Relaxed structures: Fm-3m NaI(110) on C2/m Sc2Si2O7(010)

3 cells of NaI(110) on 3 of Sc2Si2O7(010), with [1-10] along [001]; the film is strained by +4.0% and −0.7% in the plane and −1.4% along its normal. The learned potential PET-MAD placed the film on the substrate, for up to three pairs of terminations. DFT then relaxed up to 6 Å on each side of the interface, with the rest of the substrate held and the rest of the film rigid, and the same atoms of each slab alone.

The interface (24 I, 24 Na, 105 O, 30 Sc and 30 Si atoms), relaxed in r2SCAN+rVV10:
213
Lattice="4.681 0 0 0.3818 19.0594 0 0 0 51.2" pbc="T T F"
O 0.714 1.758 6.714
O 2.531 4.596 6.711
O 3.962 8.111 6.714
O 1.098 10.949 6.711
O 2.529 14.464 6.714
O 4.346 17.302 6.711
Sc 3.964 3.176 6.795
Sc 2.531 9.529 6.795
Sc 1.098 15.883 6.795
O 2.34 0 7.902
O 0.907 6.353 7.902
O 4.155 12.706 7.902
Si 1.558 1.4 8.04
Si 1.691 4.953 8.04
Si 4.806 7.753 8.04
Si 0.258 11.306 8.04
Si 3.373 14.107 8.04
Si 3.506 17.659 8.04
O 2.842 2.424 8.242
O 0.405 3.931 8.242
O 1.409 8.777 8.242
O 3.652 10.284 8.242
O 4.657 15.13 8.242
O 2.219 16.637 8.242
O 0.653 1.441 9.414
O 2.595 4.913 9.414
O 3.901 7.794 9.414
O 1.162 11.266 9.414
O 2.468 14.147 9.414
O 4.41 17.619 9.414
Sc 3.964 3.177 9.821
Sc 2.531 9.531 9.821
Sc 1.098 15.884 9.821
Sc 0 0.001 10.751
Sc 3.248 6.354 10.751
Sc 1.815 12.707 10.751
O 3.315 1.674 11.067
O 4.612 4.68 11.068
O 1.882 8.027 11.067
O 3.179 11.034 11.068
O 0.449 14.381 11.067
O 1.746 17.387 11.068
O 1.155 0.674 12.394
Si 2.374 1.752 12.394
O 1.624 3.177 12.394
Si 0.874 4.601 12.394
O 2.093 5.679 12.394
O 4.403 7.027 12.394
Si 0.941 8.105 12.394
O 0.191 9.53 12.394
Si 4.122 10.954 12.394
O 0.66 12.033 12.394
O 2.97 13.38 12.394
Si 4.189 14.458 12.394
O 3.439 15.883 12.394
Si 2.689 17.307 12.394
O 3.908 18.386 12.394
O 3.303 1.675 13.735
O 4.626 4.678 13.735
O 1.869 8.028 13.735
O 3.193 11.031 13.735
O 0.436 14.381 13.735
O 1.76 17.385 13.735
Sc 0 0 14.014
Sc 3.248 6.353 14.014
Sc 1.815 12.706 14.014
Sc 3.964 3.177 15.023
Sc 2.531 9.53 15.023
Sc 1.098 15.883 15.023
O 0.662 1.502 15.302
O 2.586 4.851 15.302
O 3.91 7.855 15.302
O 1.153 11.204 15.302
O 2.477 14.208 15.302
O 4.401 17.558 15.302
O 2.341 0 16.642
Si 1.591 1.424 16.642
O 2.809 2.503 16.642
O 0.439 3.85 16.642
Si 1.657 4.929 16.642
O 0.907 6.353 16.642
Si 0.158 7.778 16.642
O 1.376 8.856 16.642
O 3.687 10.203 16.642
Si 4.905 11.282 16.642
O 4.155 12.706 16.642
Si 3.406 14.131 16.642
O 4.624 15.209 16.642
O 2.253 16.556 16.642
Si 3.472 17.635 16.642
O 0.662 1.502 17.983
O 2.586 4.851 17.983
O 3.91 7.855 17.983
O 1.153 11.204 17.983
O 2.477 14.208 17.983
O 4.401 17.558 17.983
Sc 3.964 3.177 18.262
Sc 2.531 9.53 18.262
Sc 1.098 15.883 18.262
Sc 0 0 19.271
Sc 3.248 6.353 19.271
Sc 1.815 12.706 19.271
O 3.303 1.675 19.55
O 4.626 4.678 19.55
O 1.869 8.028 19.55
O 3.193 11.031 19.55
O 0.436 14.381 19.55
O 1.76 17.385 19.55
O 1.155 0.674 20.891
Si 2.374 1.752 20.891
O 1.624 3.177 20.891
Si 0.874 4.601 20.891
O 2.093 5.679 20.891
O 4.403 7.027 20.891
Si 0.941 8.105 20.891
O 0.191 9.53 20.891
Si 4.122 10.954 20.891
O 0.66 12.033 20.891
O 2.97 13.38 20.891
Si 4.189 14.458 20.891
O 3.439 15.883 20.891
Si 2.689 17.307 20.891
O 3.908 18.386 20.891
O 3.31 1.679 22.224
O 4.619 4.673 22.224
O 1.876 8.026 22.22
O 3.187 11.034 22.22
O 0.444 14.387 22.224
O 1.752 17.38 22.224
Sc 0 0 22.52
Sc 3.247 6.344 22.518
Sc 1.816 12.715 22.518
Sc 3.964 3.176 23.499
Sc 2.532 9.53 23.467
Sc 1.099 15.884 23.499
O 0.65 1.456 23.837
O 2.582 4.868 23.811
O 3.893 7.824 23.817
O 1.171 11.235 23.817
O 2.481 14.192 23.811
O 4.413 17.603 23.838
O 2.782 2.457 25.104
O 0.43 3.895 25.112
O 1.372 8.807 25.073
O 3.691 10.253 25.074
O 4.633 15.163 25.111
O 2.281 16.602 25.104
Si 1.524 1.389 25.224
Si 1.694 4.949 25.19
Si 4.791 7.752 25.186
Si 0.273 11.308 25.186
Si 3.369 14.109 25.19
Si 3.539 17.67 25.224
O 2.341 0 25.339
O 0.904 6.354 25.257
O 4.161 12.706 25.256
O 0.581 1.606 26.517
O 2.628 4.783 26.498
O 3.892 7.97 26.512
Sc 2.531 9.53 26.533
O 1.171 11.091 26.513
O 2.434 14.276 26.498
O 4.482 17.453 26.519
Sc 3.911 3.152 26.587
Sc 1.151 15.906 26.587
Na 0.003 0 28.116
Na 3.161 6.401 28.081
Na 1.903 12.659 28.082
I 2.732 2.614 29.138
I 2.323 16.441 29.141
I 2.522 9.522 29.344
I 0.199 6.254 30.85
I 4.844 12.799 30.841
Na 0.196 3.11 31.334
Na 4.854 15.944 31.333
Na 4.863 9.527 31.356
I 5.055 19.057 31.384
Na 2.511 6.331 33.225
Na 2.534 12.725 33.223
I 2.451 3.226 33.445
I 2.523 9.528 33.434
I 2.597 15.828 33.445
Na 2.714 19.057 33.411
Na 4.737 3.174 35.625
I 4.8 6.351 35.625
Na 4.864 9.527 35.625
I 4.928 12.704 35.625
Na 4.991 15.88 35.625
I 5.055 19.057 35.625
I 2.396 3.174 37.849
Na 2.46 6.351 37.849
I 2.524 9.527 37.849
Na 2.587 12.704 37.849
I 2.651 15.88 37.849
Na 2.714 19.057 37.849
Na 4.737 3.174 40.074
I 4.8 6.351 40.074
Na 4.864 9.527 40.074
I 4.928 12.704 40.074
Na 4.991 15.88 40.074
I 5.055 19.057 40.074
I 2.396 3.175 42.26
I 2.523 9.528 42.26
I 2.65 15.882 42.26
Na 2.337 0 42.401
Na 2.465 6.353 42.401
Na 2.592 12.706 42.401
Na 4.734 3.178 44.255
Na 4.862 9.531 44.255
Na 4.989 15.884 44.255
I 4.675 -0.002 44.535
I 4.802 6.351 44.535
I 4.929 12.704 44.535

The strained slab of Fm-3m NaI(110) alone (24 I and 24 Na atoms), relaxed in r2SCAN+rVV10:
48
Lattice="4.681 0 0 0.3818 19.0594 0 0 0 28.8" pbc="T T F"
I 2.396 3.174 6.607
I 2.524 9.527 6.607
I 2.651 15.88 6.607
Na 2.33 -0.001 6.91
Na 2.457 6.352 6.91
Na 2.584 12.705 6.91
Na 4.737 3.174 8.734
Na 4.864 9.527 8.734
Na 4.992 15.88 8.734
I 4.799 6.351 8.905
I 4.927 12.704 8.905
I 5.054 19.057 8.905
I 2.396 3.173 11.059
Na 2.459 6.35 11.113
I 2.524 9.526 11.059
Na 2.586 12.703 11.113
I 2.651 15.88 11.059
Na 2.713 19.056 11.113
Na 4.738 3.174 13.282
I 4.801 6.35 13.282
Na 4.865 9.527 13.282
I 4.928 12.704 13.282
Na 4.992 15.88 13.282
I 5.056 19.057 13.282
I 2.397 3.174 15.507
Na 2.461 6.35 15.507
I 2.524 9.527 15.507
Na 2.588 12.704 15.507
I 2.651 15.88 15.507
Na 2.715 19.057 15.507
Na 4.738 3.174 17.731
I 4.801 6.35 17.731
Na 4.865 9.527 17.731
I 4.928 12.704 17.731
Na 4.992 15.88 17.731
I 5.056 19.057 17.731
I 2.396 3.175 19.917
I 2.524 9.528 19.917
I 2.651 15.881 19.917
Na 2.338 -0.001 20.058
Na 2.465 6.352 20.058
Na 2.593 12.706 20.058
Na 4.735 3.178 21.912
Na 4.862 9.531 21.912
Na 4.99 15.884 21.912
I 4.803 6.351 22.193
I 4.93 12.704 22.193
I 5.057 19.057 22.193
